Relaxed structures from a DFT study of the reaction Si-H* + Sn(NMe2)4 → Si-Sn(NMe2)3* + HNMe2 (ligand exchange on a hydrogen-ended surface) on Si(100)-(2×1), with one H on each dimer atom

They can include metastable forms and reference structures, such as a clean host or a free molecule. Learned potentials proposed many of the starting structures, and made any amorphous part.

A slab (C6H41N3Si56Sn), relaxed in r2SCAN+rVV10 with the first 32 atoms held:
107
Lattice="10.8715 0 0 0 10.8715 0 0 0 30" pbc="T T F"
H 0.806 0.806 6.005
H 6.239 0.804 6
H 1.912 1.912 6.005
H 7.35 1.914 6
H 3.524 3.524 6.005
H 8.957 3.522 6
H 4.63 4.63 6.005
H 10.068 4.632 6
H 0.804 6.239 6
H 6.242 6.242 6.005
H 7.348 7.348 6.005
H 1.914 7.35 6
H 3.522 8.957 6
H 8.959 8.959 6.005
H 4.632 10.068 6
H 10.066 10.066 6.005
Si 0 0 6.928
Si 5.436 0 6.928
Si 2.718 2.718 6.928
Si 8.154 2.718 6.928
Si 0 5.436 6.928
Si 5.436 5.436 6.928
Si 2.718 8.154 6.928
Si 8.154 8.154 6.928
Si 4.077 1.359 8.287
Si 9.513 1.359 8.287
Si 1.359 4.077 8.287
Si 6.795 4.077 8.287
Si 4.077 6.795 8.287
Si 9.513 6.795 8.287
Si 1.359 9.513 8.287
Si 6.795 9.513 8.287
Si 8.128 0.024 9.646
Si 5.462 2.692 9.642
Si 10.85 2.74 9.643
Si 8.179 5.407 9.643
Si 2.693 5.459 9.642
Si 0.02 8.136 9.643
Si 5.414 8.179 9.64
Si 2.74 10.85 9.648
Si 1.355 1.361 10.925
Si 4.079 4.074 10.909
Si 6.796 6.794 10.908
Si 9.508 9.515 10.923
Si 6.796 1.359 11.091
Si 9.512 4.065 11.086
Si 1.355 6.799 11.078
Si 4.086 9.519 11.084
Si 10.853 0.012 12.245
Si 2.73 2.715 12.231
Si 5.435 5.438 12.217
Si 8.154 8.144 12.232
Si 5.443 0.003 12.501
Si 8.15 2.713 12.501
Si 10.869 5.433 12.473
Si 2.722 8.16 12.468
Si 4.01 1.446 13.744
Si 1.445 4.011 13.703
Si 6.717 4.17 13.716
Si 4.155 6.725 13.702
Si 9.431 6.853 13.722
Si 6.882 9.423 13.731
Si 1.293 9.601 13.703
Si 9.58 1.283 13.772
Si 2.203 0.519 14.938
Si 0.515 2.242 14.938
Si 4.935 3.254 14.945
Si 3.224 4.946 14.93
Si 5.932 7.642 14.941
Si 10.393 8.638 14.905
Si 7.638 5.947 14.959
Si 8.677 10.322 14.982
H 2.547 0.115 16.332
H 0.155 2.664 16.323
H 5.344 2.927 16.341
H 2.839 5.331 16.321
H 8.007 5.538 16.345
H 5.485 8.027 16.306
H 10.807 8.264 16.289
H 5.338 10.763 16.287
H 0.051 0.387 17.103
C 5.186 0.195 17.33
H 4.542 1.084 17.319
Sn 8.102 10.277 17.51
H 4.608 10.267 17.826
N 6.444 0.502 17.965
C 0.076 0.2 18.178
H 9.85 7.965 18.233
N 7.784 8.351 18.159
H 8.832 6.521 18.291
H 0.684 10.164 18.343
H 6.266 6.927 18.508
H 5.73 8.611 18.512
H 0.614 1.041 18.639
C 8.91 7.568 18.62
N 9.608 0.081 18.705
C 6.551 7.951 18.795
C 6.278 0.965 19.328
H 5.615 1.84 19.341
H 7.238 1.275 19.743
H 8.981 7.558 19.721
H 6.63 7.968 19.895
H 5.833 0.209 19.998
C 9.606 10.545 20.096
H 10.234 9.657 20.276
H 8.596 10.307 20.436
H 9.99 0.48 20.735
